Relaxed structures: TiTl on amorphous SiO2

The learned potential PET-MAD made the oxide and the electrode by melting and quenching. DFT then relaxed the atoms toward forces of 0.1 eV/Å.

A periodic stack of oxide and electrode (O68Si34Ti26Tl26), relaxed in r2SCAN:
154
Lattice="10.5 0 0 0 10.5 0 0 0 26.346" pbc="T T T"
Si 5.265 1.414 0.078
Si 2.117 7.646 0.16
O 6.4 8.015 0.238
O 1.647 6.096 0.296
O 3.837 2.074 0.405
Si 4.931 8.766 0.373
O 8.869 9.185 0.389
O 8.174 3.531 0.608
Si 2.642 2.896 1.107
Si 7.784 8.239 1.098
O 6.333 1.72 1.246
O 1.718 8.603 1.415
O 8.603 6.914 1.634
Si 7.682 2.442 1.772
O 1.635 1.94 1.929
O 4.57 8.908 1.935
O 8.78 1.286 2.146
O 3.275 3.974 2.155
O 7.243 8.955 2.435
Si 1.452 9.192 2.925
O 10.372 9.694 2.922
Si 5.731 9.072 3.007
O 7.283 3.121 3.208
Si 8.889 6.542 3.183
Si 9.447 0.469 3.411
O 2.23 0.029 3.488
Si 1.604 1.553 3.501
O 5.704 0.018 3.697
O 10.08 5.465 3.654
Si 3.394 3.958 3.779
O 7.506 6.046 3.877
O 2.035 7.983 3.863
O 5.47 7.851 4.004
O 0.075 1.473 4.063
O 4.887 3.562 4.233
O 2.417 2.73 4.292
O 3.059 5.458 4.332
O 9.513 7.652 4.268
O 8.275 0.086 4.507
Si 6.4 3.138 4.583
Si 2.587 6.898 4.942
Si 6.697 0.185 4.977
Si 10.209 6.373 5.076
O 6.446 1.725 5.415
Si 7.477 5.753 5.491
O 6.99 4.223 5.638
Si 5.426 7.937 5.605
O 1.171 6.539 5.744
O 3.816 7.553 5.862
O 6.111 9.438 5.95
O 9.012 5.882 6.094
O 6.418 6.785 6.189
Tl 0.298 1.035 7.642
Tl 1.706 3.938 8.222
Tl 8.356 9.267 8.34
Tl 7.884 2.623 8.418
Tl 2.775 9.385 8.426
Tl 5.474 0.801 9.026
Tl 5.116 4.771 9.077
Tl 2.211 6.748 9.907
Tl 6.928 7.091 10.109
Tl 2.806 1.473 10.154
Tl 10.137 3.148 10.461
Tl 0.233 10.221 10.585
Tl 7.844 0.267 10.96
Tl 4.548 8.878 11.305
Tl 6.267 2.979 11.398
Tl 2.934 4.22 11.46
Tl 10.086 7.33 11.609
Ti 7.846 5.276 12.4
Ti 5.004 6.085 12.603
Ti 1.222 1.734 12.69
Ti 7.286 8.277 12.729
Ti 2.016 9.398 12.704
Ti 4.101 1.216 12.884
Ti 8.832 2.488 13.048
Ti 0.261 4.476 13.116
Ti 2.133 6.618 13.35
Ti 9.492 10.281 13.436
Ti 6.659 0.497 13.552
Ti 6.046 3.672 14.145
Ti 4.528 8.744 14.112
Ti 2.879 3.561 14.157
Ti 9.636 7.229 14.251
Ti 6.717 6.349 14.598
Ti 2.417 0.532 14.768
Ti 8.643 4.4 14.885
Ti 0.272 2.573 15.028
Ti 3.983 6.099 15.275
Ti 1.756 8.241 15.272
Ti 7.641 9.144 15.264
Ti 4.994 1.532 15.51
Ti 1.01 5.352 15.535
Ti 7.89 1.761 15.631
Tl 10.287 10.239 16.07
Ti 6.254 4.078 16.757
Tl 3.357 3.599 16.892
Tl 8.955 6.757 16.869
Tl 3.787 9.439 16.946
Tl 5.867 7.275 17.203
Tl 6.585 0.08 17.543
Tl 9.244 3.624 17.604
Tl 2.38 6.674 17.932
Tl 10.31 5.91 19.507
O 3.182 9.881 20.175
O 3.195 2.236 20.347
O 4.516 4.724 20.366
O 7.709 0.579 20.467
O 4.888 7.477 20.528
O 9.81 9.27 20.626
O 5.676 2.435 20.905
Si 4.374 9 20.903
Si 2.806 0.788 20.973
O 5.473 10.213 20.988
O 1.198 0.731 21.123
Si 4.27 3.253 21.054
Si 6.372 1.044 21.289
Si 4.799 6.03 21.33
Si 8.468 9.925 21.327
Si 0.241 10.097 21.728
O 7.407 8.877 21.987
O 6.105 5.566 22.262
O 3.522 6.094 22.347
O 9.403 0.218 22.449
O 3.565 0.781 22.442
O 3.805 8.728 22.407
O 3.743 3.549 22.585
O 6.928 1.278 22.807
O 1.033 9.181 22.79
Si 3.965 10.001 23.385
Si 3.455 4.909 23.462
Si 6.796 8.78 23.511
O 5.55 9.836 23.811
Si 6.162 5.781 23.917
O 6.137 7.391 23.932
O 2.03 4.971 24.233
Si 7.274 1.778 24.301
O 8.267 3.057 24.299
O 8.175 8.921 24.335
Si 1.289 9.428 24.37
O 4.751 5.143 24.458
O 2.799 10.053 24.53
O 7.401 5.308 24.893
O 5.849 2.05 25.044
O 0.033 10.262 24.983
O 1.296 8.044 25.17
O 8.073 0.76 25.278
Si 8.972 9.933 25.304
O 10.04 4.771 25.437
Si 8.495 4.186 25.45
Si 1.178 4.885 25.635
O 3.713 7.862 26.148
O 1.71 3.538 26.324
O 5.069 10.311 26.26

A periodic stack of oxide and electrode (O68Si34Ti26Tl26), relaxed in r2SCAN:
154
Lattice="10.5 0 0 0 10.5 0 0 0 27.0642" pbc="T T T"
O 1.392 6.048 0.048
O 3.596 0.17 0.136
O 2.631 3.738 0.696
O 5.246 8.754 0.933
Si 6.639 7.962 1.071
O 9.989 7.704 1.158
Si 0.48 6.437 1.343
O 7.796 9.025 1.429
Si 4.188 9.88 1.39
O 10.145 5.065 1.595
O 1.652 1.492 2.005
O 2.936 9.063 2.026
O 10.031 10.24 2.049
Si 2.394 2.96 2.122
Si 9.253 8.821 2.095
O 6.487 6.815 2.243
O 4.909 0.486 2.331
O 9.855 2.458 2.491
O 1.406 6.923 2.6
Si 0.213 1.067 2.688
Si 10.329 3.989 2.799
O 3.771 2.73 2.932
O 3.937 6.754 2.94
Si 2.69 7.801 3.008
O 1.436 3.882 3.056
Si 5.421 7.148 3.412
Si 4.51 1.437 3.571
O 9 8.247 3.604
O 5.547 8.78 3.733
O 9.594 4.717 4.007
O 0.456 0.62 4.245
O 5.77 2.031 4.417
O 2.59 8.463 4.486
O 3.586 0.552 4.562
O 8.484 2.058 4.699
O 5.676 6.807 5.01
O 7.216 4.314 5.088
Si 7.018 2.671 5.175
Si 8.796 8.13 5.215
Si 8.742 4.922 5.347
Si 5.8 8.449 5.337
Si 3.16 9.712 5.374
O 8.823 6.536 5.657
O 7.343 8.737 5.739
Si 0.337 10.479 5.738
O 9.951 9.104 5.831
O 4.55 9.161 6.12
Si 9.008 2.264 6.27
O 1.858 10.155 6.262
O 9.446 3.857 6.421
O 10.103 1.145 6.656
O 7.399 2.228 6.758
Tl 4.111 4.695 6.929
Tl 7.29 5.894 8.932
Tl 2.468 2.896 9.243
Tl 5.764 3.107 9.246
Tl 0.017 5.014 9.328
Tl 3.836 6.81 9.257
Tl 0.454 0.861 10.386
Tl 1.285 8.1 10.471
Tl 8.214 3.594 11.069
Tl 6.324 8.058 11.178
Tl 7.149 0.376 11.516
Tl 4.295 1.655 11.556
Tl 2.107 5.001 11.626
Tl 9.031 6.581 11.76
Ti 9.552 9.368 12.066
Ti 3.71 7.383 12.28
Tl 5.252 4.911 12.412
Ti 9.5 1.606 12.806
Ti 1.765 2.247 12.877
Tl 2.34 9.936 12.917
Ti 10.359 4.099 13.302
Ti 0.909 7.32 13.472
Ti 6.819 2.459 13.592
Ti 5.029 10.268 13.88
Ti 5.939 7.494 14.011
Tl 7.718 5.107 14.243
Ti 7.795 0.029 14.386
Ti 2.476 5.275 14.469
Ti 8.9 7.88 14.518
Tl 4.059 2.701 14.587
Ti 0.016 10.035 14.561
Ti 3.261 8.045 14.898
Ti 9.094 2.313 15.384
Ti 1.246 3.088 15.618
Ti 10.296 5.389 15.578
Ti 3.414 0.179 16.135
Ti 6.033 1.244 16.13
Ti 5.934 9.104 16.139
Ti 0.727 7.904 16.182
Tl 4.824 5.973 16.374
Ti 7.66 6.858 16.685
Ti 8.684 9.491 16.723
Tl 0.639 0.642 17.143
Tl 7.183 3.96 17.051
Ti 1.907 5.457 17.204
Tl 3.612 2.994 17.731
Ti 10.148 3.547 17.831
Tl 3.179 8.421 17.918
Tl 7.929 1.216 18.38
Tl 9.901 6.423 18.417
Ti 5.2 10.477 18.559
Tl 7.061 8.421 19.129
O 0.132 2.991 19.843
O 2.414 1.887 20.598
O 4.875 0.694 20.713
Si 0.83 1.852 20.883
O 6.102 5.443 20.88
O 0.279 0.338 20.957
O 8.574 4.013 21.138
Si 10.188 3.969 21.177
O 0.029 8.049 21.157
Si 3.859 1.938 21.276
O 4.551 3.368 21.325
Si 7.522 5.134 21.672
O 0.277 5.4 21.682
O 8.399 6.47 21.889
Si 0.184 9.508 21.893
Si 9.996 6.782 22.044
O 0.396 2.825 22.131
Si 5.256 4.627 22.058
Si 4.887 0.041 22.276
O 4.166 9.113 22.461
O 3.829 1.234 22.751
O 1.545 9.439 22.775
O 9.339 9.582 22.825
O 6.667 4.406 22.905
O 4.139 5.299 22.99
O 6.247 0.186 23.131
Si 2.888 8.894 23.479
O 10.16 7.269 23.616
O 2.804 7.335 23.893
Si 9.187 8.512 24.067
O 10.355 1.465 24.325
Si 3.837 6.16 24.335
O 7.737 7.824 24.265
Si 6.318 0.312 24.772
O 5.237 6.855 24.789
O 3.18 9.75 24.806
O 7.782 0.882 25.211
O 5.024 1.169 25.267
Si 6.468 7.784 25.269
O 9.572 9.469 25.338
Si 9.39 0.605 25.373
O 6.048 9.343 25.394
O 2.318 1.615 25.491
O 3.178 5.185 25.468
Si 0.775 2.094 25.566
Si 3.539 0.573 25.658
O 0.915 3.705 25.794
Si 2.039 4.663 26.528
O 10.228 1.312 26.633
O 6.936 7.245 26.722

A periodic stack of oxide and electrode (O68Si34Ti26Tl26), relaxed in r2SCAN:
154
Lattice="10.5 0 0 0 10.5 0 0 0 27.5447" pbc="T T T"
Si 2.412 5.662 0.071
Si 1.143 9.879 0.325
Si 10.292 7.054 0.429
O 0.038 2.381 0.454
O 0.858 5.829 0.544
O 0.555 8.44 0.709
O 5.976 8.841 0.905
O 3.266 4.817 1.185
Si 3.384 3.185 1.292
O 9.064 6.992 1.475
O 1.094 0.313 1.646
Si 0.688 1.874 1.869
O 4.673 2.568 2.057
O 2.055 2.708 2.096
O 6.594 0.639 2.279
Si 6.298 9.514 2.315
Si 5.753 1.843 3.022
Si 8.71 7.474 2.97
O 7.58 8.682 2.96
O 4.82 9.407 3.023
O 10.139 2.042 3.103
O 6.608 3.043 3.698
O 10.156 7.795 3.705
O 8.171 6.162 3.753
O 2.596 0.511 4.173
Si 4.087 10.293 4.167
O 5.073 1.08 4.303
Si 9.853 2.529 4.643
O 9.889 4.167 4.605
O 3.99 5.118 5.023
Si 8.85 5.37 4.997
O 1.619 6.176 5.097
Si 0.389 7.266 5.075
O 8.358 2.222 5.323
Si 7.005 3.229 5.271
O 3.921 9.185 5.33
O 0.563 1.809 5.492
Si 2.093 1.237 5.578
O 7.592 4.673 5.727
O 1.067 8.606 5.682
O 3.082 2.498 5.854
O 9.68 6.481 5.862
Si 2.95 5.973 6.045
O 5.587 3.203 6.139
Si 4.043 3.797 6.05
Si 2.579 8.935 6.218
O 2.28 0.018 6.706
O 3.059 7.442 6.809
O 3.204 4.749 7.168
Tl 7.87 9.811 8.09
Tl 8.789 4.121 8.908
Tl 0.402 9.852 9.119
Tl 6.413 1.996 9.311
Tl 1.77 2.586 9.857
Tl 7.729 7.455 10.108
Tl 5.118 9.855 10.225
Tl 0.499 5.374 10.507
Tl 9.248 1.284 10.773
Tl 6.384 4.576 11.091
Ti 2.124 0.094 11.414
Tl 2.933 7.801 11.399
Ti 10.409 8.333 11.558
Ti 3.358 5.172 12.117
Ti 3.821 2.42 12.278
Ti 5.638 7.237 12.313
Ti 7.649 9.395 12.302
Ti 8.717 5.998 12.418
Ti 0.962 3.229 12.645
Tl 6.469 1.478 12.68
Ti 8.802 3.182 12.884
Ti 4.32 10.028 13.041
Ti 10.252 0.269 13.246
Ti 0.927 6.072 13.155
Ti 1.719 8.927 13.62
Ti 5.431 4.345 13.718
Ti 9.401 8.186 14.049
Ti 2.272 1.031 14.184
Ti 2.743 3.89 14.409
Ti 3.99 6.773 14.4
Ti 6.079 8.824 14.51
Ti 9.69 4.971 14.824
Ti 8.152 0.311 14.905
Ti 4.705 1.772 14.944
Tl 7.166 6.268 14.941
Ti 10.382 2.305 15.119
Tl 7.478 3.13 15.626
Ti 3.499 9.651 15.745
Tl 1.29 7.153 15.834
Ti 0.451 10.157 15.848
Tl 4.576 4.338 16.637
Ti 2.465 1.702 16.755
Tl 6.05 0.25 16.937
Tl 8.428 8.575 16.858
Tl 1.177 4.321 16.977
Tl 5.223 7.518 17.106
Tl 9.282 1.174 17.693
Tl 9.107 5.813 17.942
Tl 1.818 9.39 18.354
Tl 2.888 6.432 18.901
Tl 4.053 2.164 18.99
Tl 6.314 5.253 19.637
O 5.812 2.819 20.248
Si 9.226 1.449 20.285
O 9.94 2.931 20.538
O 10.266 0.259 20.819
O 0.089 7.984 21.063
O 7.882 1.446 21.228
O 0.625 5.238 21.348
Si 6.326 1.909 21.448
O 5.381 0.554 21.579
Si 10.32 3.854 21.788
Si 10.315 9.452 21.781
Si 0.615 6.745 22.005
O 8.829 9.378 22.391
O 9.019 4.386 22.641
O 2.077 7.201 22.57
O 0.65 2.924 22.85
O 3.692 9.302 22.798
O 6.166 2.677 22.902
O 1.024 9.575 22.89
Si 5.009 10.227 22.931
O 10.09 6.681 23.267
Si 2.305 8.643 23.32
O 6.305 9.304 23.283
Si 7.872 9.504 23.661
Si 9.418 5.348 23.899
O 4.732 0.844 24.093
Si 5.449 2.301 24.301
O 8.072 0.445 24.379
Si 0.584 3.074 24.468
O 8.346 8.384 24.694
O 0.083 4.595 24.75
O 8.16 5.764 24.811
O 4.419 3.422 24.85
O 2.355 8.407 24.931
O 2.003 2.64 25.07
O 10.045 2.156 25.282
O 6.49 2.152 25.53
Si 8.259 7.138 25.676
Si 7.408 0.867 25.804
Si 3.171 3.39 25.872
O 4.695 8.511 26.069
O 2.619 4.866 26.218
O 6.635 10.07 26.311
Si 3.128 8.428 26.358
O 9.636 7.051 26.508
O 6.971 7.364 26.607
O 0.244 0.079 26.724
Si 9.978 1.501 26.751
Si 6.075 8.688 26.863
O 8.414 1.248 26.998
O 3.455 2.642 27.295
O 2.946 7.139 27.313
O 2.628 9.686 27.256

A periodic stack of oxide and electrode (O68Si34Ti26Tl26), relaxed in r2SCAN:
154
Lattice="10.5 0 0 0 10.5 0 0 0 26.5583" pbc="T T T"
Si 1.45 2.255 0.007
O 3.488 8.715 0.042
Si 7.449 4.03 0.157
O 6.123 4.951 0.188
O 0.103 2.869 0.661
O 8.759 4.793 0.724
Si 4.642 5.381 0.675
O 8.092 8.79 0.902
O 2.658 2.191 1.04
O 7.257 2.726 1.099
O 0.778 5.327 1.329
Si 10.104 4.214 1.41
O 4.626 6.804 1.453
Si 3.58 8.039 1.532
O 4.09 4.283 1.711
O 2.124 7.509 2
O 5.024 1.831 2.051
Si 3.712 2.771 2.103
O 9.978 7.409 2.247
Si 9.026 8.709 2.214
O 9.979 10.011 2.293
Si 0.866 6.582 2.357
Si 6.516 2.293 2.47
O 4.082 9.136 2.6
O 9.844 3.95 2.996
O 7.341 1.12 3.232
O 0.894 1.417 3.306
O 6.361 3.531 3.533
O 8.053 8.803 3.501
O 3.089 2.79 3.593
Si 0.057 0.092 3.677
O 0.959 5.878 3.831
O 7.446 6.256 3.769
Si 4.462 9.264 4.169
Si 0.072 4.585 4.312
Si 1.834 2.179 4.394
Si 7.188 7.772 4.366
O 5.676 8.253 4.493
O 0.947 9.5 4.462
O 4.795 0.295 4.551
O 9.415 0.45 4.757
Si 7.957 1.063 4.755
O 0.997 3.445 5.013
Si 6.616 3.394 5.14
O 3.257 8.897 5.173
O 8.028 2.595 5.283
O 9.438 5.134 5.332
Si 7.975 5.796 5.274
O 2.249 1.036 5.474
Si 2.021 9.873 5.659
O 6.967 0.313 5.811
O 5.447 2.505 5.806
O 7.831 7.337 5.84
Si 5.415 0.874 5.947
O 6.84 4.808 5.877
Tl 2.304 6.052 6.971
O 4.694 0.466 7.311
Tl 1.812 9.472 8.179
Tl 0.168 1.746 8.375
Tl 10.25 6.991 8.408
Tl 3.322 3.708 8.731
Tl 7.548 0.845 8.935
Ti 4.254 1.109 9.058
Tl 7.124 8.331 9.241
Tl 6.396 3.673 9.37
Tl 4.013 6.998 9.435
Tl 9.537 4.312 9.825
Ti 9.597 9.536 9.918
Ti 1.591 0.368 10.654
Ti 1.475 8.095 10.715
Ti 1.639 2.942 10.936
Ti 1.663 5.506 11.008
Ti 5.039 9.441 11.082
Ti 9.603 1.563 11.244
Ti 9.599 6.981 11.153
Ti 6.432 1.47 11.54
Ti 6.222 6.722 11.456
Ti 4.659 4.194 11.572
Ti 3.796 1.567 11.936
Ti 7.67 9.495 12.143
Ti 7.423 3.995 12.151
Ti 3.69 6.735 12.259
Ti 10.345 9.59 12.519
Ti 10.241 4.165 12.679
Tl 2.83 9.443 12.935
Ti 0.974 1.646 13.153
Ti 0.942 6.792 13.209
Ti 2.574 4.208 13.335
Ti 8.41 1.558 13.531
Tl 8.349 6.702 13.626
Ti 5.605 0.107 13.659
Ti 5.648 8.148 13.685
Ti 5.55 2.754 13.814
Ti 5.591 5.478 13.853
Tl 3.184 1.498 15.008
Tl 8.065 9.59 15.023
Tl 7.859 3.981 15.093
Tl 3.303 6.587 15.191
Tl 0.836 8.768 15.325
Tl 0.335 4.271 15.484
Tl 10.486 1.134 16.015
Tl 4.308 9.364 16.244
Tl 6.734 7.116 16.65
Tl 6.431 1.263 16.858
Tl 3.332 3.936 16.978
Tl 1.202 6.461 17.622
Tl 9.077 9.27 18.105
Tl 1.881 9.737 18.336
O 5.012 3.937 19.495
O 2.677 2.247 20.427
O 7.574 3.103 20.41
O 10.392 3.277 20.548
Si 3.801 3.487 20.569
Si 6.178 3.925 20.713
O 2.514 4.53 20.821
Si 1.467 3.244 21.052
O 9.211 1.06 21.215
Si 8.97 2.67 21.183
O 6.592 5.424 21.184
O 8.651 7.085 21.345
O 0.118 9.236 21.354
O 5.001 3.3 21.723
Si 9.669 8.095 22.1
Si 7.42 6.39 22.184
Si 9.826 10.446 22.205
O 1.3 2.913 22.624
O 8.654 3.081 22.706
O 6.536 7.587 22.83
O 8.783 9.318 22.802
O 0.003 7.205 23.161
O 8.029 5.522 23.403
O 0.096 0.599 23.48
O 2.267 5.03 23.688
Si 8.673 4.135 23.929
Si 1.247 3.81 23.959
O 4.796 9.358 24.11
Si 6.147 8.393 24.177
O 10.237 4.303 24.292
O 3.097 7.408 24.259
Si 0.225 7.554 24.738
O 0.947 9.002 24.809
Si 2.565 6.034 24.902
O 7.244 9.246 24.945
Si 0.298 10.464 24.982
O 7.801 3.61 25.179
Si 4.082 8.308 25.155
O 1.852 3.113 25.263
O 5.466 7.4 25.298
O 1.113 6.459 25.505
O 9.289 7.671 25.459
O 9.382 10.33 25.736
Si 8.482 9.006 25.914
O 1.239 0.783 25.965
O 3.568 5.455 26.01

A periodic stack of oxide and electrode (O68Si34Ti26Tl26), relaxed in r2SCAN:
154
Lattice="10.5 0 0 0 10.5 0 0 0 27.2603" pbc="T T T"
O 5.896 4.131 0.138
Si 0.919 5.782 0.317
O 1.554 1.503 0.53
Si 0.613 2.842 0.711
O 4.8 7.742 0.752
O 7.58 9.308 0.82
O 1.138 4.332 1.026
O 1.08 9.439 1.035
O 0.458 6.882 1.425
Si 5.813 4.824 1.581
O 7.063 5.924 1.747
O 4.324 5.431 1.803
O 10.05 2.582 1.923
Si 4.149 7.044 2.046
Si 1.177 8.191 2.073
O 2.692 7.677 2.33
Si 7.685 9.78 2.333
O 6.543 0.48 2.382
O 9.169 10.359 2.656
O 6.383 3.994 2.91
O 9.048 4.674 3.238
Si 7.525 5.193 3.162
O 5.023 7.327 3.349
Si 9.847 3.272 3.378
O 7.409 8.573 3.403
O 0.496 8.72 3.469
Si 5.752 0.726 3.745
Si 10.265 10.136 3.846
O 0.963 0.76 4.027
O 4.387 1.544 4.08
O 0.807 3.379 4.124
Si 6.35 7.592 4.202
O 5.356 9.746 4.274
O 8.976 2.331 4.36
O 7.195 6.196 4.386
O 6.815 1.281 4.821
Si 1.162 2.065 5.026
O 9.388 10.347 5.232
Si 3.949 1.377 5.674
Si 9.172 1.417 5.705
O 5.758 7.891 5.745
O 2.581 2.176 5.771
Si 5.224 9.421 5.874
O 3.833 10.285 6.142
O 0.112 1.915 6.265
Si 6.582 1.232 6.428
O 5.153 2.018 6.626
O 6.321 10.18 6.816
O 8.064 1.684 6.888
Tl 4.905 5.039 7.396
Tl 9.814 7.439 8.166
Tl 2.318 6.823 8.322
Tl 7.983 5.133 9.048
Tl 0.763 2.768 9.397
Tl 7.212 8.499 9.57
Tl 4.147 8.814 9.993
Tl 3.605 3.93 10.254
Ti 5.476 6.135 10.255
Tl 8.615 0.71 10.363
Tl 0.98 9.053 10.474
Tl 0.16 5.623 11.024
Tl 2.935 1.116 11.147
Ti 6.706 3.273 11.229
Ti 2.824 6.659 11.557
Ti 9.328 3.161 11.896
Ti 7.697 5.829 11.965
Ti 5.682 10.342 12.007
Tl 8.273 8.88 12.419
Ti 5.252 7.636 12.531
Ti 0.271 0.264 12.637
Ti 4.93 4.948 12.567
Ti 4.967 2.333 12.889
Ti 1.979 4.096 12.929
Ti 7.69 1.228 13.147
Ti 3.252 9.444 13.089
Ti 0.466 7.811 13.168
Ti 7.341 3.799 13.845
Ti 10.159 5.145 13.931
Ti 2.698 6.502 14.284
Tl 2.396 1.614 14.351
Ti 10.089 2.415 14.364
Ti 8.351 6.982 14.493
Ti 6.428 9.021 14.592
Ti 5.266 0.903 14.93
Ti 4.026 3.832 14.959
Ti 9.416 9.532 14.972
Ti 1.43 9.565 14.957
Tl 5.702 6.182 15.121
Ti 1.463 4.221 15.729
Ti 0.394 7.088 15.828
Tl 3.945 8.806 15.958
Tl 7.868 1.083 16.074
Tl 9.015 4.616 16.428
Tl 6.267 3.432 16.806
Tl 0.389 1.535 17.026
Tl 8.095 8.121 17.197
Tl 3.358 2.224 17.462
Tl 2.981 6.019 17.468
Tl 0.621 9.139 17.985
Tl 5.859 10.267 18.272
Tl 5.959 6.279 18.388
O 8.984 3.983 20.144
O 0.927 2.582 20.524
O 0.887 5.309 20.474
Si 0.035 3.927 20.754
O 2.119 0.155 21.478
O 2.149 7.787 21.517
Si 1.216 1.521 21.749
Si 8.409 4.311 21.683
Si 1.577 6.218 21.684
O 8.287 5.923 21.838
O 9.244 8.364 21.84
O 10.226 0.788 21.949
O 7.077 3.591 22.25
O 2.724 5.171 22.209
O 9.885 3.868 22.306
Si 2.02 9.236 22.332
Si 9.714 9.809 22.499
Si 9.308 6.918 22.626
O 0.346 6.421 22.697
O 2.007 2.552 22.84
O 4.52 3.346 23.088
Si 2.968 3.876 23.192
O 0.607 9.294 23.175
O 8.326 10.132 23.242
Si 6.086 3.065 23.452
O 3.077 9.415 23.547
O 6.436 1.481 23.707
O 8.872 6.806 24.18
Si 7.722 0.678 24.29
O 8.935 1.718 24.63
O 2.724 4.625 24.656
O 6.421 3.822 24.831
O 2.185 7.4 24.847
Si 2.647 8.974 25.054
Si 2.915 6.049 25.441
O 4.49 6.418 25.623
O 7.458 10.341 25.656
Si 9.025 6.504 25.758
O 1.614 9.996 25.817
O 3.991 9.004 25.941
O 6.448 8.03 26.023
Si 9.252 1.941 26.197
O 7.931 5.39 26.214
Si 7.079 4.016 26.289
O 10.416 5.877 26.312
Si 4.929 7.777 26.41
O 8.945 8.016 26.369
O 10.425 3 26.503
Si 7.65 8.975 26.524
O 9.859 0.534 26.838
O 7.908 2.681 26.76
O 2.392 6.031 26.973
Si 0.924 0.096 27.175

A periodic stack of oxide and electrode (O68Si34Ti26Tl26), relaxed in r2SCAN:
154
Lattice="10.5 0 0 0 10.5 0 0 0 25.097" pbc="T T T"
Si 6.373 4.83 0.246
O 8.772 2.604 0.436
Si 3.629 5.967 0.396
O 2.76 4.635 0.781
O 5.139 5.652 0.826
O 5.167 9.816 0.837
Si 3.82 0.256 0.877
Si 0.127 7.125 0.908
O 7.752 9.987 0.915
O 0.399 5.532 0.994
O 9.01 7.301 0.966
O 3.203 7.278 1.21
O 2.542 9.836 1.225
O 0.704 2.855 1.251
O 7.566 4.992 1.338
Si 1.348 4.342 1.521
Si 9.713 2.349 1.729
O 3.923 1.409 2.024
Si 8.178 6.34 1.973
Si 2.457 8.442 2.024
O 0.899 7.964 2.084
O 9.573 0.784 2.245
Si 8.08 0.082 2.38
O 7.132 1.359 2.642
O 6.97 7.165 2.655
O 9.221 3.319 2.925
O 1.446 4.382 3.14
O 9.312 6.047 3.08
O 5.433 3.219 3.371
O 3.23 8.768 3.436
Si 4.237 2.05 3.495
O 7.733 9.491 3.556
O 3.214 6.271 3.839
Si 6.537 2.108 3.943
Si 7.084 8.042 4.01
O 2.86 2.463 4.235
O 5.269 1.142 4.449
Si 3.915 7.668 4.431
Si 9.213 3.339 4.546
Si 1.653 3.515 4.502
O 5.523 7.974 4.593
Si 9.437 6.288 4.664
O 7.799 2.54 4.9
O 0.234 2.794 4.919
O 0.498 6.7 4.983
O 8.219 7.352 5.001
Si 2.081 6.235 5.088
O 9.093 4.802 5.249
O 2.05 4.68 5.589
O 3.001 7.435 5.831
Tl 5.354 4.182 7.089
Tl 2.107 10.098 7.076
Tl 8.975 9.16 8.036
Tl 3.159 2.482 8.323
Tl 0.023 3.692 8.311
Tl 5.68 0.768 9.08
Tl 7.717 2.995 9.429
Tl 6.05 6.048 9.369
Tl 10.348 6.73 9.484
Tl 0.524 0.764 9.565
Tl 2.711 8.112 9.746
Ti 2.638 5.236 9.948
Ti 8.267 0.312 10.313
Ti 3.385 0.113 10.622
Ti 7.835 8.107 10.747
Ti 4.846 3.584 10.828
Ti 2.145 2.602 10.971
Ti 10.477 9.068 11.253
Ti 7.758 5.074 11.474
Tl 0.236 4.68 11.559
Ti 4.579 6.547 11.743
Ti 9.704 2.093 11.78
Tl 5.772 9.63 11.957
Ti 1.943 7.239 12.38
Ti 3.086 4.574 12.541
Tl 7.064 2.099 12.622
Ti 9.506 7.039 12.572
Ti 1.301 0.466 12.725
Ti 3.894 1.584 12.819
Ti 8.557 9.755 12.945
Ti 5.691 4.431 13.325
Ti 6.936 6.858 13.305
Ti 3.385 9.348 13.457
Ti 1.069 2.903 13.657
Ti 8.786 4.44 13.966
Ti 0.506 8.89 14.207
Ti 3.844 6.481 14.4
Ti 9.735 1.383 14.466
Tl 1.002 5.73 14.712
Ti 5.608 1.025 14.905
Ti 2.315 0.853 15.179
Tl 3.772 3.309 15.222
Tl 5.644 8.613 15.238
Tl 8.89 7.183 15.439
Tl 8.157 10.054 15.894
Tl 7.532 2.782 16.039
Tl 6.176 5.475 16.112
Tl 2.551 8.318 16.292
Tl 0.431 3.146 16.523
Tl 4.347 0.198 17.404
Tl 3.094 5.215 17.759
Tl 9.356 5.422 17.981
O 7.314 9.863 19.258
O 9.19 1.252 19.533
O 1.575 1.551 19.72
O 6.451 7.028 19.711
O 6.745 2.04 19.978
O 4.187 2.293 19.963
Si 7.732 0.754 20.094
Si 6.844 8.547 20.147
Si 0.049 1.613 20.338
O 1.14 5.432 20.279
O 5.638 4.497 20.406
Si 2.839 1.854 20.736
Si 5.537 2.884 20.663
Si 6.275 5.903 20.94
O 10.375 3.126 20.977
O 5.795 9.251 21.229
Si 1.092 4.14 21.35
O 7.995 8.363 21.335
O 0.123 0.45 21.444
O 2.906 7.018 21.477
O 2.384 3.192 21.551
O 7.719 5.464 21.572
Si 1.406 6.463 21.556
O 7.731 0.387 21.711
O 3.183 0.644 21.762
O 0.457 7.718 21.899
O 5.365 6.677 22.054
Si 7.127 9.448 22.227
O 5.379 2.619 22.277
O 1.144 5.205 22.608
Si 3.98 7.29 22.658
Si 0.081 0.261 23.024
O 7.752 2.634 23.111
Si 8.277 5.532 23.102
O 3.808 8.87 23.106
Si 3.072 10.335 23.166
Si 10.146 7.978 23.286
O 8.944 6.948 23.363
O 9.587 9.514 23.369
O 1.501 10.191 23.506
O 10.217 1.715 23.637
Si 6.249 2.405 23.626
O 9.363 4.395 23.583
O 6.798 9.074 23.758
O 3.593 6.353 23.924
Si 9.094 2.837 23.963
O 6.946 5.489 23.998
O 6.249 0.941 24.253
O 3.617 0.736 24.425
O 0.609 7.695 24.567
O 5.874 3.358 24.887
Si 6.489 10.059 25.02
